Crystal record: MgAgSn (P63/mmc)

MgAgSn was modelled from BaAgSn (P63/mmc; itself a constructed crystal) by replacing Ba by Mg.

The geometry is from PBEsol (420 eV cutoff) under symmetry constraints. Values from the hybrid HSE06 follow a separate relaxation.

Computing times, on virtual CPUs of a shared Intel Xeon server
Method | k-points | One run
PBEsol | 9×9×4 | 39 s on 1 CPU
r2SCAN+SOC | 9×9×4 | 1.7 min on 1 CPU
HSE06 | 7×7×3 | 1.7 min on 2 CPUs
One run is the wall time to compute the 6-atom cell from scratch, at fixed geometry with those k-points, plus any analysis of its bands, orbitals and charges, which differs between methods.

The cell's proportions changed by 59% as it relaxed. A machine-learned potential finds that this structure, once disturbed, distorts and gains at least 33 meV per atom. PBEsol: This metal's phonons change too much with the k-mesh or smearing to give. The plasma energy is the unscreened one, from the bands' slopes on the Fermi surface, which was sampled on a fine grid of its own, and not on the k-mesh. It is not the plasmon's energy, which is shifted by transitions between bands. Among metals that have been measured, Drude fits to optical data mostly come within 10% of such values for simple and noble metals. They are up to about 40% lower for transition metals and their compounds, and lower still for strongly correlated ones. The mean over directions is a root mean square. The product ρλ of resistivity and mean free path follows from the Fermi surface alone, which was sampled on a fine grid of its own, and not on the k-mesh. It assumes one mean free path λ for all electrons, and gives neither ρ nor λ by itself. The smaller it is, the less resistivity a thin film's or wire's surfaces add. As a guide to real films it is rough: among metals that have been measured, fits to resistivity against thickness match it for some, and are larger for most, at times tenfold. The mean over directions is a harmonic one. HSE06 tends to make a metal's bands too wide and its moments too large, so a GGA is often nearer to measurement.

The crystal is hexagonal, P63/mmc (No. 194), with a = 4.809 Å, c = 6.249 Å. Its sites are Ag 2c (1/3, 2/3, 1/4); Sn 2d (2/3, 1/3, 1/4); Mg 2a (0, 0, 0).

At 0 K, PBEsol finds it unstable against strain.

Property | Method and value
Formation energy (eV/atom) | PBEsol gives −0.112, HSE06 gives −0.074
Volume per atom (Å³) | PBEsol gives 20.86, HSE06 gives 21.76
Drude plasma energy (mean over directions), in eV | PBEsol gives 7.02
Resistivity times mean free path, ρλ (mean over directions), in 10⁻¹⁶ Ω m² | PBEsol gives 10.4

It has no band gap in PBEsol. It has none in HSE06 either.